Relaxed structures: P42/ncm AuBr(001) on Pm-3m BaSnO3(100)

5 cells of AuBr(001) on 5 of BaSnO3(100), with [1-20] along [012]; the film is strained by −1.4% and −1.4% in the plane and +1.8% along its normal. The learned potential PET-MAD placed the film on the substrate, for up to three pairs of terminations. DFT then relaxed up to 6 Å on each side of the interface, with the rest of the substrate held and the rest of the film rigid, and the same atoms of each slab alone.

The interface (30 Au, 25 Ba, 30 Br, 75 O and 25 Sn atoms), relaxed in r2SCAN+rVV10:
185
Lattice="4.1233 8.2465 0 -8.2465 4.1233 0 0 0 51.84" pbc="T T F"
O -0.001 2.059 6.748
O -6.182 4.122 6.748
O -2.059 4.122 6.748
O -4.124 6.182 6.748
O -0.001 6.182 6.748
O -6.182 8.245 6.748
O -2.059 8.245 6.748
O 2.064 8.245 6.748
O -4.124 10.306 6.748
O -0.001 10.306 6.748
Sn -2.063 2.06 6.767
Sn -6.187 6.184 6.767
Sn -2.063 6.184 6.767
Sn 2.06 6.184 6.767
Sn -2.063 10.307 6.767
Ba -4.125 4.12 8.74
Ba -0.002 4.12 8.74
Ba -4.125 8.243 8.74
Ba -0.002 8.243 8.74
Ba 4.122 8.243 8.74
O -2.062 2.061 8.793
O -6.185 6.184 8.793
O -2.062 6.184 8.793
O 2.062 6.184 8.793
O -2.062 10.307 8.793
O -4.123 2.061 10.849
O 0.001 2.061 10.849
O -6.183 4.122 10.85
O -2.059 4.122 10.85
O -4.123 6.184 10.849
O 0.001 6.184 10.849
O -6.183 8.245 10.85
O -2.059 8.245 10.85
O 2.064 8.245 10.85
O -4.122 10.308 10.849
Sn -2.061 2.06 10.855
Sn -6.184 6.183 10.855
Sn -2.061 6.183 10.855
Sn 2.062 6.183 10.855
Sn -2.061 10.306 10.855
Ba 0 0 12.91
O -2.062 2.062 12.91
Ba -4.123 4.123 12.91
Ba 0 4.123 12.91
O -6.185 6.185 12.91
O -2.062 6.185 12.91
O 2.062 6.185 12.91
Ba -4.123 8.246 12.91
Ba 0 8.246 12.91
O -2.062 10.308 12.91
O -4.123 2.062 14.971
Sn -2.062 2.062 14.971
O 0 2.062 14.971
O -6.185 4.123 14.971
O -2.062 4.123 14.971
O 2.062 4.123 14.971
Sn -6.185 6.185 14.971
O -4.123 6.185 14.971
Sn -2.062 6.185 14.971
O 0 6.185 14.971
Sn 2.062 6.185 14.971
O -2.062 8.247 14.971
O 2.062 8.246 14.971
O -4.123 10.308 14.971
Sn -2.062 10.308 14.971
Ba 0 0 17.033
O -2.062 2.062 17.033
Ba -4.123 4.123 17.033
Ba 0 4.123 17.033
O -6.185 6.185 17.033
O -2.062 6.185 17.033
O 2.062 6.185 17.033
Ba -4.123 8.246 17.033
Ba 0 8.246 17.033
O -2.062 10.308 17.033
O -4.123 2.062 19.095
Sn -2.062 2.062 19.095
O 0 2.062 19.095
O -6.185 4.123 19.095
O -2.062 4.123 19.095
O 2.062 4.123 19.095
Sn -6.185 6.185 19.095
O -4.123 6.185 19.095
Sn -2.062 6.185 19.095
O 0 6.185 19.095
Sn 2.062 6.185 19.095
O -2.062 8.247 19.095
O 2.062 8.246 19.095
O -4.123 10.308 19.095
Sn -2.062 10.308 19.095
Ba 0 -0.001 21.136
Ba -4.123 4.124 21.141
Ba -0.001 4.124 21.14
Ba -4.121 8.246 21.141
Ba -0.001 8.245 21.141
O -2.061 2.061 21.155
O -6.187 6.185 21.155
O -2.061 6.185 21.156
O 2.063 6.184 21.155
O -2.061 10.309 21.156
O -4.123 2.061 23.211
Sn -2.066 2.064 23.234
O 0.001 2.063 23.208
O -6.184 4.123 23.206
O -2.065 4.122 23.206
O 2.062 4.122 23.212
Sn -6.181 6.189 23.234
O -4.124 6.188 23.204
Sn -2.062 6.184 23.237
O 0.001 6.181 23.204
Sn 2.059 6.179 23.234
O -2.058 8.246 23.207
O 2.062 8.246 23.206
O -4.124 10.305 23.207
Sn -2.057 10.303 23.236
Ba -4.122 12.367 25.112
Ba -4.138 4.138 25.171
Ba -0.02 4.112 25.166
Ba 0.015 8.228 25.169
Ba -4.11 8.255 25.172
O -2.059 2.062 25.276
O -6.181 6.181 25.274
O -2.061 6.184 25.265
O 2.061 6.189 25.274
O -2.064 10.306 25.276
Br -2.344 3.125 28.124
Br -1.793 9.041 28.142
Br 1.038 5.74 28.189
Br -5.173 6.452 28.173
Br -4.127 12.262 28.462
Au -2.256 4.624 30.123
Au -1.876 7.538 30.133
Au -2.683 1.792 30.232
Au 0.637 4.329 30.239
Au -5.144 5.034 30.247
Au -4.767 7.844 30.241
Au -1.447 10.39 30.231
Au 1.015 7.149 30.263
Au 0.21 1.404 30.404
Au -4.341 10.762 30.414
Br -2.063 6.079 32.147
Br 0.393 2.932 32.312
Br -5.324 3.576 32.254
Br 1.196 8.61 32.262
Br -4.521 9.233 32.321
Br -2.474 3.2 34.625
Br 0.824 5.674 34.625
Br -4.948 6.499 34.625
Br -1.65 8.973 34.625
Br -4.124 12.272 34.625
Au -1.029 3.001 36.636
Au -3.914 3.413 36.64
Au -6.801 3.826 36.636
Au 2.27 5.475 36.636
Au -0.616 5.887 36.64
Au -3.503 6.3 36.636
Au -6.388 6.712 36.64
Au 2.683 8.361 36.64
Au -0.204 8.774 36.636
Au -3.09 9.186 36.64
Br 0.411 2.796 38.65
Br -5.361 3.62 38.65
Br -2.063 6.094 38.65
Br 1.236 8.568 38.65
Br -4.537 9.393 38.65
Br -2.479 3.202 40.985
Br 0.82 5.676 40.985
Br -4.953 6.501 40.985
Br -1.654 8.975 40.985
Br -4.128 12.274 40.985
Au 0.204 1.35 42.993
Au -2.683 1.758 42.998
Au 0.616 4.232 42.998
Au -2.27 4.648 42.993
Au -5.157 5.056 42.998
Au 1.028 7.122 42.993
Au -1.858 7.53 42.998
Au -4.744 7.947 42.993
Au -1.446 10.421 42.993
Au -4.332 10.829 42.998
Br 0.408 2.792 45.016
Br -5.365 3.616 45.016
Br -2.066 6.09 45.016
Br 1.232 8.564 45.016
Br -4.54 9.389 45.016

The strained slab of P42/ncm AuBr(001) alone (30 Au and 30 Br atoms), relaxed in r2SCAN+rVV10:
60
Lattice="4.1233 8.2465 0 -8.2465 4.1233 0 0 0 30.24" pbc="T T F"
Br -2.479 3.197 6.744
Br 0.819 5.671 6.744
Br -4.953 6.495 6.744
Br -1.655 8.969 6.744
Br -4.129 12.268 6.744
Au 0.207 1.339 8.762
Au -2.679 1.756 8.766
Au 0.62 4.23 8.766
Au -2.267 4.638 8.762
Au -5.152 5.055 8.766
Au 1.032 7.112 8.762
Au -1.854 7.529 8.766
Au -4.741 7.937 8.762
Au -1.442 10.411 8.762
Au -4.328 10.828 8.766
Br 0.413 2.783 10.774
Br -5.36 3.608 10.774
Br -2.061 6.082 10.774
Br 1.238 8.556 10.774
Br -4.535 9.38 10.774
Br -2.468 3.2 13.105
Br 0.83 5.673 13.105
Br -4.942 6.498 13.105
Br -1.644 8.972 13.105
Br -4.118 12.271 13.105
Au -1.023 3 15.116
Au -3.908 3.413 15.12
Au -6.795 3.825 15.116
Au 2.276 5.474 15.116
Au -0.61 5.886 15.12
Au -3.497 6.299 15.116
Au -6.382 6.711 15.12
Au 2.689 8.361 15.12
Au -0.198 8.773 15.116
Au -3.083 9.185 15.12
Br 0.417 2.795 17.13
Br -5.355 3.619 17.13
Br -2.057 6.093 17.13
Br 1.242 8.567 17.13
Br -4.531 9.392 17.13
Br -2.473 3.201 19.465
Br 0.826 5.676 19.465
Br -4.947 6.5 19.465
Br -1.648 8.974 19.465
Br -4.122 12.273 19.465
Au 0.21 1.349 21.474
Au -2.676 1.757 21.478
Au 0.622 4.231 21.478
Au -2.264 4.647 21.474
Au -5.15 5.055 21.478
Au 1.034 7.121 21.474
Au -1.852 7.529 21.478
Au -4.738 7.946 21.474
Au -1.439 10.42 21.474
Au -4.326 10.828 21.478
Br 0.414 2.791 23.496
Br -5.359 3.615 23.496
Br -2.06 6.089 23.496
Br 1.238 8.563 23.496
Br -4.534 9.388 23.496

The interface (30 Au, 25 Ba, 30 Br, 75 O and 25 Sn atoms), relaxed in r2SCAN+rVV10:
185
Lattice="4.1233 8.2465 0 -8.2465 4.1233 0 0 0 51.84" pbc="T T F"
O -2.065 2.06 6.789
O -6.188 6.183 6.789
O -2.065 6.183 6.789
O 2.059 6.183 6.789
O -2.065 10.307 6.789
Ba -8.245 4.122 6.913
Ba -4.122 4.122 6.913
Ba 0.001 4.122 6.913
Ba -4.122 8.245 6.913
Ba 0.001 8.245 6.913
Sn -2.063 2.059 8.828
O 0 2.06 8.85
O -6.184 4.122 8.85
O -2.061 4.122 8.85
Sn -6.186 6.183 8.828
O -4.123 6.183 8.85
Sn -2.063 6.183 8.828
O 0 6.183 8.85
Sn 2.061 6.183 8.828
O -6.184 8.245 8.85
O -2.061 8.245 8.85
O 2.062 8.245 8.85
O -4.123 10.307 8.85
Sn -2.063 10.306 8.828
O 0 10.307 8.85
O -2.063 2.062 10.899
Ba -4.126 4.12 10.928
Ba -0.003 4.12 10.928
O -6.186 6.185 10.899
O -2.063 6.185 10.899
O 2.061 6.185 10.899
Ba -4.126 8.244 10.928
Ba -0.002 8.244 10.928
Ba 4.121 8.244 10.928
O -2.063 10.309 10.899
O -4.123 2.062 12.962
Sn -2.062 2.062 12.962
O 0 2.062 12.962
O -6.185 4.123 12.962
O -2.062 4.123 12.962
O 2.062 4.123 12.962
Sn -6.185 6.185 12.962
O -4.123 6.185 12.962
Sn -2.062 6.185 12.962
O 0 6.185 12.962
Sn 2.062 6.185 12.962
O -2.062 8.247 12.962
O 2.062 8.246 12.962
O -4.123 10.308 12.962
Sn -2.062 10.308 12.962
Ba 0 0 15.024
O -2.062 2.062 15.024
Ba -4.123 4.123 15.024
Ba 0 4.123 15.024
O -6.185 6.185 15.024
O -2.062 6.185 15.024
O 2.062 6.185 15.024
Ba -4.123 8.246 15.024
Ba 0 8.246 15.024
O -2.062 10.308 15.024
O -4.123 2.062 17.086
Sn -2.062 2.062 17.086
O 0 2.062 17.086
O -6.185 4.123 17.086
O -2.062 4.123 17.086
O 2.062 4.123 17.086
Sn -6.185 6.185 17.086
O -4.123 6.185 17.086
Sn -2.062 6.185 17.086
O 0 6.185 17.086
Sn 2.062 6.185 17.086
O -2.062 8.247 17.086
O 2.062 8.246 17.086
O -4.123 10.308 17.086
Sn -2.062 10.308 17.086
Ba 0 0 19.147
O -2.062 2.062 19.147
Ba -4.123 4.123 19.147
Ba 0 4.123 19.147
O -6.185 6.185 19.147
O -2.062 6.185 19.147
O 2.062 6.185 19.147
Ba -4.123 8.246 19.147
Ba 0 8.246 19.147
O -2.062 10.308 19.147
O -4.123 2.064 21.206
Sn -2.06 2.062 21.201
O 0.003 2.063 21.202
O -6.184 4.125 21.206
O -2.057 4.125 21.206
Sn -6.183 6.186 21.202
O -4.122 6.187 21.201
Sn -2.062 6.186 21.201
O 0.001 6.186 21.208
Sn 2.063 6.185 21.204
O -6.182 8.249 21.206
O -2.059 8.248 21.203
O 2.063 8.245 21.202
O -4.123 10.309 21.202
Sn -2.062 10.309 21.204
O -2.056 2.058 23.256
Ba -4.125 4.126 23.309
Ba 0.002 4.124 23.306
O -6.177 6.192 23.265
O -2.069 6.199 23.262
O 2.074 6.186 23.272
Ba 0.001 8.247 23.309
Ba -4.122 8.25 23.311
O -2.074 10.308 23.271
Ba -4.123 12.367 23.311
O -4.12 2.07 25.278
Sn -2.062 2.061 25.274
O -0.002 2.069 25.291
O -6.189 4.129 25.297
O -2.066 4.126 25.262
Sn -6.182 6.186 25.29
O -4.119 6.185 25.319
Sn -2.059 6.194 25.285
O 0 6.179 25.292
Sn 2.067 6.183 25.301
O -6.182 8.244 25.314
O -2.054 8.251 25.314
O 2.058 8.252 25.301
O -4.123 10.31 25.333
Sn -2.067 10.313 25.299
Br 0.466 1.062 28.276
Br -1.925 4.367 28.341
Br 1.241 6.875 28.317
Br -4.364 7.695 28.253
Br -0.97 10.114 28.306
Au 0.748 2.503 30.285
Au -5.019 3.357 30.301
Au 1.159 5.394 30.313
Au -4.607 6.249 30.261
Au -1.314 8.711 30.341
Au -4.196 9.123 30.274
Au -3.778 11.994 30.297
Au -2.13 2.94 30.376
Au -1.729 5.809 30.357
Au 1.588 8.283 30.35
Br 0.985 3.936 32.309
Br -4.837 4.82 32.292
Br -3.988 10.547 32.306
Br -2.332 1.468 32.365
Br -1.533 7.278 32.352
Br -1.924 4.377 34.659
Br -7.697 5.202 34.659
Br 1.375 6.851 34.659
Br -4.398 7.676 34.659
Br -1.099 10.15 34.659
Au -0.89 1.292 36.674
Au -0.478 4.178 36.67
Au -3.364 4.59 36.674
Au -6.251 5.003 36.67
Au 2.82 6.652 36.67
Au -0.065 7.064 36.674
Au -2.952 7.477 36.67
Au -5.838 7.889 36.674
Au 0.346 9.951 36.67
Au -2.539 10.363 36.674
Br -2.337 1.498 38.684
Br 0.962 3.972 38.684
Br -4.811 4.797 38.684
Br -1.512 7.271 38.684
Br -3.986 10.57 38.684
Br -1.928 4.379 41.02
Br -7.701 5.204 41.02
Br 1.37 6.853 41.02
Br -4.402 7.678 41.02
Br -1.104 10.152 41.02
Au 0.754 2.527 43.028
Au -2.132 2.934 43.032
Au -5.018 3.351 43.028
Au 1.167 5.409 43.032
Au -1.72 5.825 43.028
Au -4.606 6.233 43.032
Au 1.579 8.299 43.028
Au -1.308 8.707 43.032
Au -4.194 9.124 43.028
Au -3.781 12.006 43.032
Br -2.341 1.495 45.051
Br 0.958 3.969 45.051
Br -4.814 4.793 45.051
Br -1.516 7.267 45.051
Br -3.99 10.566 45.051
